Relaxed surfaces of Sb2O3 (Fd-3m)

Miller indices refer to the conventional cell with roughly a = 11.2 Å. A slab's termination, or an adsorbate's site, needn't be the most stable one. Unless it was free, the lattice is the bulk crystal's, which may come from another functional.

A (111) slab with H added as an adsorbate (1 H, 24 O and 16 Sb atoms), relaxed in r2SCAN with the first 27 atoms held:
41
Lattice="7.9899 0 0 -3.9949 6.9194 0 0 0 24.8386" pbc="T T F"
O 2.538 1.465 5.9
O 5.452 1.465 5.9
O 3.995 3.989 5.9
Sb 3.995 0.228 6.373
Sb 2.195 3.346 6.373
Sb 5.795 3.346 6.373
Sb 0 0 6.482
O 0 1.699 7.514
O -2.524 6.07 7.514
O 2.524 6.07 7.514
O 3.995 0.6 8.315
O 2.517 3.16 8.315
O 5.473 3.16 8.315
Sb 3.995 2.306 9.329
Sb 0 2.092 9.456
Sb -2.183 5.873 9.456
Sb 2.183 5.873 9.456
O 1.473 0.85 9.921
O 6.517 0.85 9.921
O 3.995 5.219 9.921
O 0 1.7 12.417
O -2.522 6.069 12.417
O 2.522 6.069 12.417
Sb 1.812 1.046 12.883
Sb 6.178 1.046 12.883
Sb 3.995 4.828 12.883
Sb 0 4.613 13.01
O 1.507 3.787 14.013
O 0.038 6.333 14.012
O -1.45 3.775 14.062
O 1.403 0.81 14.827
O 6.472 0.839 14.837
O 3.965 5.19 14.837
Sb 3.882 0.003 15.872
Sb 1.948 3.349 15.871
Sb 3.926 6.883 15.868
Sb -1.704 3.62 16.01
O 0.096 2.921 16.431
O -1.4 5.528 16.437
O 1.492 5.463 16.425
H 1.416 5.415 17.389

A (111) slab with H added as an adsorbate (1 H, 24 O and 16 Sb atoms, net moment 0.3 μB), relaxed in r2SCAN with the first 27 atoms held:
41
Lattice="7.9899 0 0 -3.9949 6.9194 0 0 0 24.8386" pbc="T T F"
O 2.538 1.465 5.9
O 5.452 1.465 5.9
O 3.995 3.989 5.9
Sb 3.995 0.228 6.373
Sb 2.195 3.346 6.373
Sb 5.795 3.346 6.373
Sb 0 0 6.482
O 0 1.699 7.514
O -2.524 6.07 7.514
O 2.524 6.07 7.514
O 3.995 0.6 8.315
O 2.517 3.16 8.315
O 5.473 3.16 8.315
Sb 3.995 2.306 9.329
Sb 0 2.092 9.456
Sb -2.183 5.873 9.456
Sb 2.183 5.873 9.456
O 1.473 0.85 9.921
O 6.517 0.85 9.921
O 3.995 5.219 9.921
O 0 1.7 12.417
O -2.522 6.069 12.417
O 2.522 6.069 12.417
Sb 1.812 1.046 12.883
Sb 6.178 1.046 12.883
Sb 3.995 4.828 12.883
Sb 0 4.613 13.01
O 1.543 3.803 13.979
O -0.056 6.351 13.994
O -1.433 3.741 14.07
O 1.151 0.709 14.805
O 6.399 0.857 14.861
O 3.922 5.099 14.863
H 0.853 1.588 15.133
Sb 2.139 3.587 15.886
Sb -0.018 6.821 15.912
Sb -1.558 3.533 16.035
Sb 3.51 6.622 16.045
O 0.293 2.885 16.291
O 1.632 5.604 16.301
O -1.263 5.417 16.482

A (111) slab with H added as an adsorbate (1 H, 24 O and 16 Sb atoms, net moment 1 μB), relaxed in r2SCAN with the first 27 atoms held:
41
Lattice="7.9899 0 0 -3.9949 6.9194 0 0 0 24.8386" pbc="T T F"
O 2.538 1.465 5.9
O 5.452 1.465 5.9
O 3.995 3.989 5.9
Sb 3.995 0.228 6.373
Sb 2.195 3.346 6.373
Sb 5.795 3.346 6.373
Sb 0 0 6.482
O 0 1.699 7.514
O -2.524 6.07 7.514
O 2.524 6.07 7.514
O 3.995 0.6 8.315
O 2.517 3.16 8.315
O 5.473 3.16 8.315
Sb 3.995 2.306 9.329
Sb 0 2.092 9.456
Sb -2.183 5.873 9.456
Sb 2.183 5.873 9.456
O 1.473 0.85 9.921
O 6.517 0.85 9.921
O 3.995 5.219 9.921
O 0 1.7 12.417
O -2.522 6.069 12.417
O 2.522 6.069 12.417
Sb 1.812 1.046 12.883
Sb 6.178 1.046 12.883
Sb 3.995 4.828 12.883
Sb 0 4.613 13.01
O -1.497 3.747 13.987
O 1.463 3.751 14.038
O -0.016 6.31 14.04
O 1.461 0.844 14.818
O 6.52 0.876 14.833
O 4.021 5.212 14.831
Sb 0.013 0.008 15.858
Sb -1.853 3.541 15.923
Sb 1.751 3.538 15.986
Sb -0.047 6.66 15.989
O -0.059 2.892 16.413
O -1.514 5.419 16.416
O 1.396 5.413 16.468
H 1.111 0.638 17.383

A (111) slab with H added as an adsorbate (1 H, 24 O and 16 Sb atoms, net moment 1 μB), relaxed in r2SCAN with the first 27 atoms held:
41
Lattice="7.9899 0 0 -3.9949 6.9194 0 0 0 24.8386" pbc="T T F"
O 2.538 1.465 5.9
O 5.452 1.465 5.9
O 3.995 3.989 5.9
Sb 3.995 0.228 6.373
Sb 2.195 3.346 6.373
Sb 5.795 3.346 6.373
Sb 0 0 6.482
O 0 1.699 7.514
O -2.524 6.07 7.514
O 2.524 6.07 7.514
O 3.995 0.6 8.315
O 2.517 3.16 8.315
O 5.473 3.16 8.315
Sb 3.995 2.306 9.329
Sb 0 2.092 9.456
Sb -2.183 5.873 9.456
Sb 2.183 5.873 9.456
O 1.473 0.85 9.921
O 6.517 0.85 9.921
O 3.995 5.219 9.921
O 0 1.7 12.417
O -2.522 6.069 12.417
O 2.522 6.069 12.417
Sb 1.812 1.046 12.883
Sb 6.178 1.046 12.883
Sb 3.995 4.828 12.883
Sb 0 4.613 13.01
O -1.468 3.751 14.031
O 1.486 3.758 13.99
O 0.015 6.314 14.033
O 1.487 0.84 14.833
O 6.526 0.843 14.827
O 4.011 5.21 14.833
Sb -3.986 6.913 15.86
Sb -1.768 3.553 15.969
Sb 1.823 3.559 15.977
Sb 0.035 6.671 15.971
O 0.04 2.896 16.421
O 1.507 5.434 16.428
O -1.407 5.424 16.454
H 2.42 3.215 17.719

A (111) slab (24 O and 16 Sb atoms), relaxed in HSE06+D4 with the first 27 atoms held:
40
Lattice="7.9899 0 0 -3.9949 6.9194 0 0 0 24.8386" pbc="T T F"
O 2.538 1.465 5.9
O 5.452 1.465 5.9
O 3.995 3.989 5.9
Sb 3.995 0.228 6.373
Sb 2.195 3.346 6.373
Sb 5.795 3.346 6.373
Sb 0 0 6.482
O 0 1.699 7.514
O -2.524 6.07 7.514
O 2.524 6.07 7.514
O 3.995 0.6 8.315
O 2.517 3.16 8.315
O 5.473 3.16 8.315
Sb 3.995 2.306 9.329
Sb 0 2.092 9.456
Sb -2.183 5.873 9.456
Sb 2.183 5.873 9.456
O 1.473 0.85 9.921
O 6.517 0.85 9.921
O 3.995 5.219 9.921
O 0 1.7 12.417
O -2.522 6.069 12.417
O 2.522 6.069 12.417
Sb 1.812 1.046 12.883
Sb 6.178 1.046 12.883
Sb 3.995 4.828 12.883
Sb 0 4.613 13.01
O -1.474 3.762 14.012
O 1.474 3.762 14.012
O 0 6.315 14.012
O 1.467 0.847 14.812
O 6.522 0.847 14.812
O 3.995 5.225 14.812
Sb 0 0 15.831
Sb -1.794 3.577 15.943
Sb 1.794 3.577 15.943
Sb 0 6.684 15.943
O 0 2.938 16.409
O -1.45 5.45 16.409
O 1.45 5.45 16.409

A (111) slab with H added as an adsorbate (1 H, 24 O and 16 Sb atoms), relaxed in HSE06+D4 with the first 27 atoms held:
41
Lattice="7.9899 0 0 -3.9949 6.9194 0 0 0 24.8386" pbc="T T F"
O 2.538 1.465 5.9
O 5.452 1.465 5.9
O 3.995 3.989 5.9
Sb 3.995 0.228 6.373
Sb 2.195 3.346 6.373
Sb 5.795 3.346 6.373
Sb 0 0 6.482
O 0 1.699 7.514
O -2.524 6.07 7.514
O 2.524 6.07 7.514
O 3.995 0.6 8.315
O 2.517 3.16 8.315
O 5.473 3.16 8.315
Sb 3.995 2.306 9.329
Sb 0 2.092 9.456
Sb -2.183 5.873 9.456
Sb 2.183 5.873 9.456
O 1.473 0.85 9.921
O 6.517 0.85 9.921
O 3.995 5.219 9.921
O 0 1.7 12.417
O -2.522 6.069 12.417
O 2.522 6.069 12.417
Sb 1.812 1.046 12.883
Sb 6.178 1.046 12.883
Sb 3.995 4.828 12.883
Sb 0 4.613 13.01
O 1.509 3.777 13.989
O 0.031 6.337 13.989
O -1.445 3.778 14.051
O 1.377 0.795 14.798
O 6.469 0.835 14.824
O 3.958 5.187 14.823
Sb 3.887 0.016 15.843
Sb 1.958 3.354 15.841
Sb 3.921 6.878 15.838
Sb -1.685 3.638 15.992
O 0.108 2.927 16.396
O -1.4 5.544 16.398
O 1.467 5.456 16.391
H 1.385 5.409 17.352

A (111) slab with H added as an adsorbate (1 H, 24 O and 16 Sb atoms, net moment 1 μB), relaxed in HSE06+D4 with the first 27 atoms held:
41
Lattice="7.9899 0 0 -3.9949 6.9194 0 0 0 24.8386" pbc="T T F"
O 2.538 1.465 5.9
O 5.452 1.465 5.9
O 3.995 3.989 5.9
Sb 3.995 0.228 6.373
Sb 2.195 3.346 6.373
Sb 5.795 3.346 6.373
Sb 0 0 6.482
O 0 1.699 7.514
O -2.524 6.07 7.514
O 2.524 6.07 7.514
O 3.995 0.6 8.315
O 2.517 3.16 8.315
O 5.473 3.16 8.315
Sb 3.995 2.306 9.329
Sb 0 2.092 9.456
Sb -2.183 5.873 9.456
Sb 2.183 5.873 9.456
O 1.473 0.85 9.921
O 6.517 0.85 9.921
O 3.995 5.219 9.921
O 0 1.7 12.417
O -2.522 6.069 12.417
O 2.522 6.069 12.417
Sb 1.812 1.046 12.883
Sb 6.178 1.046 12.883
Sb 3.995 4.828 12.883
Sb 0 4.613 13.01
O 1.553 3.843 13.942
O -0.076 6.348 13.991
O -1.41 3.72 14.064
O 1.225 0.679 14.784
O 6.46 0.886 14.83
O 3.921 5.095 14.848
H 0.914 1.535 15.17
Sb 2.251 3.492 15.806
Sb -0.023 6.732 15.918
Sb -1.457 3.412 16.007
Sb 3.481 6.602 16.022
O 0.391 2.773 16.204
O 1.647 5.674 16.242
O -1.158 5.276 16.505
